Relaxed structures from a DFT study of Si substituting for Ni at the coincidence interface of Si-terminated NiSi2(111) with Ta-terminated WC-type TaN(0001)

They can include metastable forms and reference structures, such as a clean host or a free molecule. Learned potentials proposed many of the starting structures, and made any amorphous part.

A periodic cell (N36Ni34Si71Ta48), relaxed in r2SCAN with the first 45 atoms held:
189
Lattice="9.52 3.2978 0 -7.616 6.5957 0 0 0 26.9676" pbc="T T T"
Si 3.81 4.396 0.139
N -1.902 5.495 21.661
N 4.791 1.666 21.769
N 1.925 2.19 21.811
N -0.964 2.732 21.757
N 6.663 3.867 21.811
N 0.955 4.912 21.769
N -4.764 6.065 21.757
N -7.614 6.595 21.839
N 5.684 6.611 21.769
N 2.842 7.132 21.811
N 0.023 7.69 21.757
N 3.81 4.396 21.869
Ta -2.245 3.911 23.131
Ta -0.358 5.991 23.131
Ta -3.103 6.585 23.131
Ta 6.404 2.234 23.228
Ta 0.64 3.231 23.228
Ta 4.386 7.724 23.228
Ta -1.256 1.156 23.312
Ta -5.983 7.106 23.312
Ta 1.533 8.225 23.312
Ta 3.572 2.708 23.351
Ta 5.392 5.034 23.351
Ta 2.467 5.447 23.351
Si -1.953 3.098 25.421
Si 5.538 3.337 25.393
Si 2.029 3.43 25.393
Si 3.864 6.422 25.393
Si -7.614 6.595 25.382
Si -3.953 6.738 25.421
Si 0.2 6.65 25.421
Ni -1.902 5.495 25.767
Ni 0.037 2.178 26.053
Ni -5.744 5.476 26.053
Ni 0.002 8.833 26.053
Ni 3.757 2.24 26.371
Ni 5.704 5.428 26.371
Ni 1.97 5.52 26.371
Si -3.798 4.416 26.811
Si -0.019 4.393 26.811
Si -1.889 7.677 26.811
Si 1.878 1.098 26.934
Si 7.633 4.372 26.934
Si 1.92 7.719 26.934
Si -1.912 5.521 1.294
Si -0.016 2.217 1.434
Si -5.729 5.521 1.433
Si -0.006 8.818 1.433
Si 3.788 2.24 1.625
Si 1.907 5.514 1.623
Si 5.678 5.51 1.62
Ni -0.062 4.403 2.237
Ni -3.817 4.478 2.225
Ni -1.871 7.699 2.232
Ni 1.853 1.103 2.293
Ni 7.625 4.412 2.284
Ni 1.888 7.757 2.295
Ni 3.791 4.422 2.443
Si -1.949 3.33 3.041
Si -0.006 6.605 3.048
Si -3.807 6.652 3.031
Si -0.031 0.035 3.082
Si 1.857 3.32 3.062
Si 5.716 3.311 3.067
Si 3.801 6.652 3.055
Si 1.852 1.147 4.61
Si -0.068 4.432 4.585
Si -3.839 4.496 4.571
Si 7.574 4.455 4.604
Si -1.895 7.738 4.581
Si 1.864 7.76 4.616
Si 3.769 4.449 4.69
Ni -0.068 0.068 5.404
Ni 1.845 3.346 5.376
Ni 5.682 3.348 5.392
Ni -1.995 3.356 5.379
Ni -0.008 6.614 5.39
Ni -3.816 6.709 5.362
Ni 3.787 6.668 5.366
Si -0.068 2.285 6.131
Si -5.733 5.579 6.06
Si 3.766 2.289 6.202
Si 1.89 5.543 6.182
Si 5.653 5.547 6.207
Si -1.946 5.561 6.173
Si -0.059 8.825 6.154
Si -0.098 0.095 7.694
Si -1.986 3.395 7.729
Si 1.851 3.394 7.715
Si 5.637 3.373 7.737
Si -0.068 6.636 7.745
Si -3.832 6.703 7.706
Si 3.775 6.681 7.695
Ni -5.781 5.605 8.295
Ni -0.059 2.331 8.407
Ni -0.116 8.851 8.444
Ni 3.757 2.326 8.548
Ni -1.981 5.572 8.478
Ni 1.891 5.558 8.508
Ni 5.619 5.574 8.574
Si 1.839 1.16 9.12
Si 1.842 7.807 9.119
Si 7.593 4.485 9.184
Si -3.893 4.52 9.289
Si -0.096 4.531 9.403
Si -1.995 7.697 9.431
Si 3.752 4.486 9.457
Si -5.71 5.514 10.618
Si 0.03 2.272 10.668
Si -0.092 8.865 10.742
Si 3.787 2.316 10.911
Si 5.699 5.515 10.914
Si 1.895 5.568 10.86
Ni 1.886 7.858 11.348
Ni 1.837 1.09 11.352
Ni 7.685 4.421 11.416
Ni 0.138 4.44 11.743
Ni -2.011 7.819 11.817
Ni 3.779 4.505 11.905
Si 0.002 0.058 12.34
Si 1.938 3.145 12.432
Si 5.823 3.458 12.43
Si -3.73 4.081 12.36
Si -1.812 5.524 12.413
Si -4.146 6.644 12.356
Si 0.134 7.043 12.417
Si 3.393 6.741 12.536
Si -1.268 2.901 12.619
Ta 1.625 0.595 14.434
Ta 1.646 8.177 14.424
Ta 8.233 4.363 14.481
Ta 3.548 2.769 14.552
Ta 0.597 3.286 14.599
Ta -2.29 3.868 14.637
Ta -5.044 4.433 14.603
Ta 5.355 4.929 14.579
Ta 2.546 5.413 14.589
Ta -0.276 5.957 14.625
Ta -3.106 6.632 14.61
Ta -1.236 8.738 14.57
N -7.6 6.583 15.927
N 1.925 2.201 15.992
N -0.971 2.714 16.025
N 6.648 3.826 15.998
N 3.823 4.378 16.047
N -4.747 6.073 16.016
N 2.874 7.113 15.999
N 0.048 7.665 16.004
N -2.835 8.249 16.046
N 0.975 4.92 16.073
N -1.89 5.488 16.083
N 5.7 6.579 16.069
Ta 8.257 4.377 17.434
Ta -6.026 7.141 17.426
Ta 1.604 8.237 17.425
Ta 3.498 2.738 17.468
Ta 0.641 3.277 17.466
Ta -2.219 3.83 17.477
Ta 5.401 4.931 17.474
Ta 2.551 5.485 17.478
Ta -0.299 6.034 17.472
Ta -3.166 6.594 17.468
Ta 4.444 7.692 17.467
Ta -1.25 8.784 17.455
N 4.77 1.655 18.903
N 1.914 2.185 18.906
N -0.945 2.724 18.898
N 6.673 3.843 18.907
N 3.815 4.388 18.927
N 0.97 4.93 18.91
N -1.898 5.49 18.89
N -4.767 6.048 18.895
N 5.705 6.582 18.909
N 2.855 7.139 18.907
N 0.021 7.696 18.893
N 1.912 9.885 18.891
Ta 6.361 2.205 20.349
Ta -2.224 3.834 20.319
Ta -0.301 6.04 20.318
Ta -3.173 6.603 20.317
Ta 3.5 2.749 20.383
Ta 0.645 3.279 20.352
Ta 8.254 4.387 20.362
Ta 5.391 4.943 20.385
Ta 2.546 5.485 20.386
Ta -6.028 7.144 20.36
Ta 4.432 7.694 20.352
Ta 1.596 8.242 20.36

A periodic cell (N36Ni34Si71Ta48), relaxed in r2SCAN with the first 45 atoms held:
189
Lattice="9.52 3.2978 0 -7.616 6.5957 0 0 0 26.9676" pbc="T T T"
Si 3.81 4.396 0.139
N -1.902 5.495 21.661
N 4.791 1.666 21.769
N 1.925 2.19 21.811
N -0.964 2.732 21.757
N 6.663 3.867 21.811
N 0.955 4.912 21.769
N -4.764 6.065 21.757
N -7.614 6.595 21.839
N 5.684 6.611 21.769
N 2.842 7.132 21.811
N 0.023 7.69 21.757
N 3.81 4.396 21.869
Ta -2.245 3.911 23.131
Ta -0.358 5.991 23.131
Ta -3.103 6.585 23.131
Ta 6.404 2.234 23.228
Ta 0.64 3.231 23.228
Ta 4.386 7.724 23.228
Ta -1.256 1.156 23.312
Ta -5.983 7.106 23.312
Ta 1.533 8.225 23.312
Ta 3.572 2.708 23.351
Ta 5.392 5.034 23.351
Ta 2.467 5.447 23.351
Si -1.953 3.098 25.421
Si 5.538 3.337 25.393
Si 2.029 3.43 25.393
Si 3.864 6.422 25.393
Si -7.614 6.595 25.382
Si -3.953 6.738 25.421
Si 0.2 6.65 25.421
Ni -1.902 5.495 25.767
Ni 0.037 2.178 26.053
Ni -5.744 5.476 26.053
Ni 0.002 8.833 26.053
Ni 3.757 2.24 26.371
Ni 5.704 5.428 26.371
Ni 1.97 5.52 26.371
Si -3.798 4.416 26.811
Si -0.019 4.393 26.811
Si -1.889 7.677 26.811
Si 1.878 1.098 26.934
Si 7.633 4.372 26.934
Si 1.92 7.719 26.934
Si -1.902 5.48 1.293
Si 0.001 2.176 1.433
Si -5.711 5.481 1.434
Si 0.012 8.772 1.433
Si 3.805 2.197 1.623
Si 1.925 5.47 1.625
Si 5.702 5.457 1.624
Ni -3.8 4.421 2.224
Ni -0.046 4.355 2.233
Ni -1.86 7.645 2.225
Ni 1.874 1.058 2.294
Ni 7.658 4.351 2.287
Ni 1.914 7.707 2.305
Ni 3.811 4.373 2.447
Si -1.926 3.268 3.036
Si -3.79 6.588 3.029
Si 0.015 6.552 3.04
Si 1.878 3.266 3.061
Si 5.74 3.252 3.058
Si 3.827 6.597 3.073
Si 1.911 9.867 3.104
Si 1.901 1.05 4.614
Si -0.029 4.342 4.581
Si 7.64 4.345 4.607
Si -3.8 4.386 4.57
Si -1.863 7.638 4.572
Si 1.921 7.661 4.63
Si 3.813 4.352 4.694
Ni -1.947 3.238 5.362
Ni 5.736 3.242 5.371
Ni 1.883 3.251 5.376
Ni 0.029 6.526 5.375
Ni -3.778 6.587 5.356
Ni 3.84 6.556 5.404
Ni 1.917 9.85 5.44
Si -0.022 2.179 6.147
Si -5.666 5.455 6.136
Si -0.003 8.727 6.15
Si 3.815 2.17 6.152
Si -1.895 5.437 6.156
Si 1.926 5.443 6.179
Si 5.717 5.425 6.222
Si -1.923 3.233 7.714
Si 5.708 3.224 7.707
Si 1.889 3.267 7.713
Si -3.76 6.523 7.699
Si -0.004 6.514 7.723
Si 1.914 9.836 7.725
Si 3.87 6.506 7.752
Ni 0.007 2.19 8.436
Ni -5.642 5.397 8.409
Ni -1.887 5.408 8.447
Ni -0.03 8.734 8.441
Ni 3.811 2.159 8.452
Ni 1.927 5.432 8.5
Ni 5.722 5.379 8.602
Si 1.889 1.002 9.115
Si 1.914 7.655 9.136
Si 7.677 4.343 9.278
Si -1.931 7.54 9.337
Si -3.698 4.315 9.428
Si 3.778 4.322 9.37
Si -0.037 4.387 9.438
Si 3.686 2.06 10.715
Si -5.647 5.316 10.697
Si -0.045 8.733 10.703
Si -0.08 2.14 10.752
Si 1.825 5.486 10.838
Si 5.674 5.3 10.966
Ni 1.787 0.939 11.36
Ni 1.897 7.769 11.37
Ni -2.013 7.553 11.644
Ni 3.615 4.41 11.708
Ni -3.797 4.12 11.842
Ni 0.123 4.32 11.874
Si -1.77 2.799 12.316
Si 0.167 6.785 12.312
Si 7.013 3.71 12.364
Si -1.9 5.414 12.445
Si -4.269 6.333 12.421
Si 3.589 6.617 12.435
Si 1.944 9.835 12.387
Si 1.957 2.905 12.502
Si 4.836 2.794 12.66
Ta 1.619 0.588 14.447
Ta 1.619 8.184 14.427
Ta -1.28 1.111 14.499
Ta 5.354 4.967 14.548
Ta 0.584 3.314 14.593
Ta -2.273 3.855 14.593
Ta -5.023 4.43 14.565
Ta 2.538 5.454 14.57
Ta -0.3 5.99 14.61
Ta -3.108 6.667 14.597
Ta -1.232 8.804 14.562
Ta 3.461 2.805 14.689
N -7.596 6.586 15.943
N 1.87 2.212 16.036
N -0.982 2.744 16.03
N 6.65 3.857 16.003
N -4.75 6.088 16.002
N 5.698 6.589 16.041
N 2.869 7.137 15.972
N 0.027 7.693 16.007
N 4.772 1.681 16.056
N 3.82 4.44 16.063
N 0.959 4.938 16.063
N -1.916 5.502 16.054
Ta 1.58 0.556 17.434
Ta -5.08 4.41 17.449
Ta 8.252 4.392 17.44
Ta 1.598 8.251 17.423
Ta 6.36 2.207 17.458
Ta 3.489 2.76 17.496
Ta 0.627 3.297 17.472
Ta -2.228 3.849 17.463
Ta 5.397 4.954 17.472
Ta 2.541 5.508 17.474
Ta -0.312 6.052 17.462
Ta -3.176 6.609 17.461
N 0.002 0.001 18.894
N 4.766 1.665 18.907
N 1.905 2.196 18.915
N -0.953 2.737 18.898
N 6.668 3.856 18.907
N 3.811 4.406 18.931
N 0.962 4.945 18.907
N -1.904 5.501 18.883
N -4.77 6.056 18.892
N 5.7 6.596 18.902
N 2.852 7.152 18.902
N 0.014 7.707 18.891
Ta -2.228 3.84 20.316
Ta -0.304 6.047 20.316
Ta -3.175 6.608 20.316
Ta 4.43 7.699 20.348
Ta 1.585 0.554 20.363
Ta 6.359 2.212 20.35
Ta 3.498 2.756 20.389
Ta 0.64 3.286 20.354
Ta 8.251 4.393 20.363
Ta 5.389 4.95 20.385
Ta 2.542 5.492 20.385
Ta 1.593 8.247 20.36

A periodic cell (N36Ni34Si71Ta48), relaxed in r2SCAN with the first 45 atoms held:
189
Lattice="9.52 3.2978 0 -7.616 6.5957 0 0 0 26.9676" pbc="T T T"
Si 3.81 4.396 0.139
N -1.902 5.495 21.661
N 4.791 1.666 21.769
N 1.925 2.19 21.811
N -0.964 2.732 21.757
N 6.663 3.867 21.811
N 0.955 4.912 21.769
N -4.764 6.065 21.757
N -7.614 6.595 21.839
N 5.684 6.611 21.769
N 2.842 7.132 21.811
N 0.023 7.69 21.757
N 3.81 4.396 21.869
Ta -2.245 3.911 23.131
Ta -0.358 5.991 23.131
Ta -3.103 6.585 23.131
Ta 6.404 2.234 23.228
Ta 0.64 3.231 23.228
Ta 4.386 7.724 23.228
Ta -1.256 1.156 23.312
Ta -5.983 7.106 23.312
Ta 1.533 8.225 23.312
Ta 3.572 2.708 23.351
Ta 5.392 5.034 23.351
Ta 2.467 5.447 23.351
Si -1.953 3.098 25.421
Si 5.538 3.337 25.393
Si 2.029 3.43 25.393
Si 3.864 6.422 25.393
Si -7.614 6.595 25.382
Si -3.953 6.738 25.421
Si 0.2 6.65 25.421
Ni -1.902 5.495 25.767
Ni 0.037 2.178 26.053
Ni -5.744 5.476 26.053
Ni 0.002 8.833 26.053
Ni 3.757 2.24 26.371
Ni 5.704 5.428 26.371
Ni 1.97 5.52 26.371
Si -3.798 4.416 26.811
Si -0.019 4.393 26.811
Si -1.889 7.677 26.811
Si 1.878 1.098 26.934
Si 7.633 4.372 26.934
Si 1.92 7.719 26.934
Si -1.903 5.495 1.285
Si 0 2.193 1.429
Si -5.714 5.498 1.429
Si 0.005 8.793 1.429
Si 3.8 2.215 1.621
Si 1.926 5.493 1.621
Si 5.702 5.478 1.62
Ni -3.799 4.444 2.212
Ni -0.044 4.378 2.215
Ni -1.863 7.664 2.215
Ni 1.869 1.075 2.291
Ni 7.657 4.376 2.29
Ni 1.903 7.736 2.291
Ni 3.81 4.395 2.441
Si -1.923 3.3 3.022
Si 1.874 3.288 3.046
Si 5.738 3.273 3.044
Si -3.793 6.611 3.022
Si 0.011 6.575 3.024
Si 3.82 6.628 3.044
Si -7.614 6.594 3.106
Si 1.895 1.087 4.61
Si -3.804 4.431 4.557
Si -0.027 4.381 4.559
Si 7.636 4.392 4.609
Si -1.871 7.677 4.559
Si 1.903 7.711 4.61
Si 3.81 4.396 4.685
Ni -1.941 3.298 5.344
Ni 5.733 3.28 5.35
Ni -3.785 6.629 5.343
Ni 0.023 6.561 5.347
Ni 3.818 6.62 5.35
Ni 1.882 3.291 5.351
Ni -7.613 6.595 5.445
Si -0.02 2.231 6.13
Si -5.669 5.5 6.13
Si -0.014 8.758 6.131
Si 3.811 2.217 6.151
Si -1.901 5.495 6.154
Si 1.926 5.487 6.153
Si 5.698 5.486 6.152
Si -1.925 3.326 7.694
Si 1.897 3.314 7.69
Si 5.707 3.279 7.689
Si -7.612 6.595 7.731
Si -3.765 6.603 7.693
Si -0.006 6.559 7.696
Si 3.833 6.597 7.689
Ni -0.01 2.256 8.407
Ni -5.65 5.48 8.408
Ni -0.039 8.753 8.409
Ni 3.819 2.232 8.456
Ni -1.899 5.496 8.455
Ni 1.938 5.472 8.46
Ni 5.683 5.485 8.458
Si 1.906 1.092 9.113
Si 7.628 4.399 9.114
Si 1.903 7.701 9.114
Si -3.719 4.399 9.413
Si -0.039 4.469 9.411
Si -1.942 7.62 9.411
Si 3.813 4.395 9.478
Si 0.034 2.251 10.702
Si -5.679 5.441 10.703
Si -0.06 8.795 10.703
Si 3.806 2.193 10.799
Si 1.905 5.501 10.803
Si 5.721 5.497 10.8
Ni 1.855 1.046 11.342
Ni 7.689 4.379 11.343
Ni 1.885 7.765 11.343
Ni -3.886 4.247 11.818
Ni 0.172 4.401 11.815
Ni -1.992 7.838 11.815
Si -7.614 6.595 12.293
Si -1.636 3.013 12.388
Si 3.808 4.398 12.425
Si -4.183 6.509 12.386
Si 0.114 6.969 12.388
Si 1.9 2.953 12.502
Si 6.013 3.463 12.502
Si -1.9 5.496 12.465
Si 3.514 6.775 12.504
Ta 1.606 0.614 14.425
Ta 8.188 4.379 14.424
Ta 1.636 8.197 14.424
Ta 3.514 2.768 14.615
Ta 0.562 3.329 14.601
Ta -2.291 3.859 14.626
Ta -5.01 4.446 14.602
Ta 5.368 4.955 14.615
Ta 2.546 5.467 14.617
Ta -0.29 5.977 14.627
Ta -3.125 6.65 14.626
Ta -1.259 8.713 14.601
N -7.614 6.595 15.911
N 1.896 2.217 16
N -0.985 2.723 16.023
N 6.654 3.828 16
N -4.762 6.089 16.023
N 2.88 7.144 16
N 0.041 7.676 16.022
N 4.766 1.665 16.08
N 3.81 4.396 16.062
N 0.967 4.934 16.08
N -1.902 5.496 16.077
N 5.698 6.59 16.08
Ta 1.58 0.556 17.426
Ta 8.251 4.385 17.425
Ta 1.599 8.248 17.426
Ta 3.489 2.75 17.486
Ta 0.63 3.288 17.468
Ta -2.225 3.84 17.476
Ta -5.08 4.407 17.468
Ta 5.397 4.941 17.486
Ta 2.545 5.498 17.486
Ta -0.307 6.044 17.476
Ta -3.174 6.603 17.476
Ta -1.256 8.793 17.468
N 4.764 1.662 18.913
N 1.906 2.191 18.911
N -0.951 2.729 18.898
N 6.672 3.85 18.91
N 3.81 4.396 18.935
N 0.964 4.937 18.913
N -1.902 5.496 18.893
N -4.774 6.055 18.898
N -7.614 6.595 18.89
N 5.701 6.59 18.913
N 2.852 7.148 18.91
N 0.018 7.703 18.897
Ta -2.227 3.837 20.32
Ta -0.303 6.044 20.32
Ta -3.176 6.606 20.32
Ta 1.584 0.552 20.361
Ta 6.359 2.209 20.353
Ta 3.497 2.753 20.389
Ta 0.641 3.282 20.354
Ta 8.252 4.391 20.361
Ta 5.39 4.947 20.389
Ta 2.543 5.489 20.389
Ta 4.43 7.698 20.354
Ta 1.594 8.246 20.361

A slab (N36Ni34Si71Ta48), relaxed in r2SCAN with the first 45 atoms held:
189
Lattice="9.52 3.2978 0 -7.616 6.5957 0 0 0 37.73" pbc="T T F"
N -1.901 5.497 13.609
N 4.792 1.668 13.718
N -0.963 2.733 13.705
N 0.956 4.913 13.718
N -4.764 6.067 13.705
N 5.685 6.612 13.718
N 0.023 7.691 13.705
N 0.003 0 13.788
N 1.926 2.192 13.76
N 6.664 3.868 13.76
N 3.811 4.398 13.818
N 2.843 7.133 13.76
Ta -2.244 3.912 15.079
Ta -0.357 5.992 15.079
Ta -3.102 6.586 15.079
Ta 6.405 2.235 15.177
Ta 0.641 3.232 15.177
Ta 4.386 7.726 15.177
Ta -1.255 1.158 15.26
Ta 3.573 2.709 15.299
Ta 5.392 5.036 15.299
Ta 2.468 5.448 15.299
Ta -5.982 7.107 15.26
Ta 1.534 8.226 15.26
Si 0.003 0 17.331
Si 5.538 3.339 17.341
Si 2.03 3.431 17.341
Si 3.864 6.423 17.341
Si -1.952 3.1 17.37
Si -3.952 6.74 17.37
Si 0.2 6.652 17.37
Ni -1.901 5.497 17.716
Ni 0.037 2.179 18.001
Ni -5.744 5.477 18.001
Ni 0.003 8.835 18.001
Ni 3.757 2.242 18.319
Ni 5.705 5.429 18.319
Ni 1.97 5.522 18.319
Si -3.797 4.417 18.76
Si -0.018 4.395 18.76
Si -1.888 7.679 18.76
Si 1.878 1.1 18.882
Si 7.633 4.373 18.882
Si 1.921 7.72 18.882
Si 3.811 4.398 19.055
Si -3.49 4.938 4.544
Ta 1.583 0.556 6.514
Ta -1.25 1.095 6.509
Ta 6.344 2.217 6.507
Ta 3.503 2.764 6.51
Ta 0.646 3.283 6.506
Ta -2.194 3.826 6.485
Ta 5.395 4.939 6.516
Ta 2.526 5.5 6.511
Ta -0.306 6.05 6.504
Ta -3.166 6.628 6.484
Ta 4.415 7.686 6.492
Ta 1.579 8.235 6.509
N 0.001 0.004 7.98
N 4.765 1.669 7.976
N 1.905 2.2 7.98
N -0.936 2.736 7.976
N 6.664 3.847 7.979
N 3.812 4.395 7.983
N 0.961 4.949 7.975
N -1.897 5.499 7.958
N -4.764 6.051 7.967
N 5.711 6.59 7.968
N 2.843 7.14 7.981
N 0.008 7.698 7.974
Ta 1.589 0.551 9.404
Ta -1.267 1.099 9.405
Ta 6.351 2.202 9.399
Ta 3.493 2.751 9.409
Ta 0.64 3.298 9.399
Ta -2.22 3.846 9.381
Ta -5.078 4.397 9.394
Ta 5.396 4.948 9.408
Ta 2.543 5.495 9.409
Ta -0.313 6.047 9.385
Ta -3.172 6.599 9.38
Ta 1.591 8.247 9.405
N 4.764 1.659 10.843
N -0.948 2.742 10.841
N 0.963 4.942 10.844
N -1.903 5.497 10.816
N -4.763 6.048 10.84
N 5.706 6.595 10.842
N 0.008 7.7 10.842
N 0.003 0.001 10.861
N 1.912 2.197 10.858
N 6.665 3.854 10.858
N 3.811 4.398 10.869
N 2.855 7.143 10.857
Ta 1.588 0.554 12.316
Ta 6.357 2.21 12.297
Ta 3.499 2.755 12.329
Ta 0.643 3.287 12.297
Ta -2.226 3.841 12.256
Ta 8.251 4.394 12.316
Ta 5.39 4.95 12.328
Ta 2.544 5.49 12.329
Ta -0.305 6.044 12.257
Ta -3.173 6.606 12.256
Ta 4.433 7.697 12.295
Ta 1.594 8.245 12.316
Si -1.899 5.498 20.214
Si 0.003 2.197 20.357
Si -5.709 5.5 20.357
Si 0.007 8.795 20.355
Si 3.805 2.222 20.545
Si 1.931 5.494 20.546
Si 5.702 5.478 20.546
Ni -3.796 4.439 21.144
Ni -0.035 4.382 21.149
Ni -1.865 7.669 21.149
Ni 1.876 1.081 21.217
Ni 7.654 4.377 21.22
Ni 1.906 7.734 21.221
Ni 3.811 4.397 21.386
Si -1.916 3.3 21.965
Si 1.874 3.288 21.998
Si 5.741 3.274 22
Si -7.61 6.597 22.037
Si -3.793 6.608 21.964
Si 0.009 6.58 21.97
Si 3.82 6.631 21.994
Si 1.898 1.088 23.546
Si -3.797 4.423 23.5
Si -0.019 4.389 23.505
Si -1.879 7.683 23.506
Si 3.812 4.4 23.641
Si 7.643 4.391 23.55
Si 1.902 7.714 23.551
Ni -1.918 3.297 24.301
Ni 1.877 3.289 24.33
Ni 5.739 3.284 24.332
Ni -3.793 6.614 24.301
Ni 0.009 6.578 24.315
Ni 3.818 6.632 24.319
Ni -7.603 6.597 24.378
Si -0.021 2.204 25.121
Si 3.808 2.202 25.1
Si -5.687 5.512 25.127
Si -1.909 5.492 25.102
Si 1.914 5.5 25.1
Si 5.71 5.504 25.106
Si 0.011 8.779 25.114
Si -1.909 3.302 26.641
Si -3.803 6.599 26.64
Si 1.893 3.297 26.665
Si 5.722 3.3 26.668
Si -7.605 6.594 26.691
Si -0.005 6.588 26.654
Si 3.815 6.611 26.654
Ni -0.008 2.202 27.442
Ni 3.807 2.206 27.42
Ni -1.919 5.488 27.434
Ni 1.906 5.5 27.42
Ni 5.712 5.513 27.437
Ni 0.005 8.784 27.432
Ni -5.683 5.497 27.459
Si 1.9 1.104 28.209
Si -0.003 4.407 28.205
Si 3.811 4.399 28.201
Si 7.606 4.394 28.206
Si -1.905 7.688 28.2
Si 1.917 7.701 28.205
Si -3.804 4.395 28.357
Si -0.018 2.199 29.812
Si 3.819 2.185 29.802
Si -5.589 5.442 29.846
Si -2.011 5.423 29.832
Si 1.913 5.512 29.801
Si 5.709 5.62 29.833
Si 0.004 8.788 29.79
Ni 1.91 1.094 30.483
Ni -0.011 4.401 30.478
Ni 3.816 4.407 30.475
Ni 7.581 4.403 30.482
Ni -1.896 7.656 30.475
Ni 1.937 7.72 30.479
Si -0.019 0.024 31.188
Si -1.951 3.327 31.216
Si 1.906 3.303 31.203
Si 5.702 3.263 31.185
Si -3.808 6.542 31.22
Si 0.037 6.606 31.189
Si 3.868 6.624 31.211
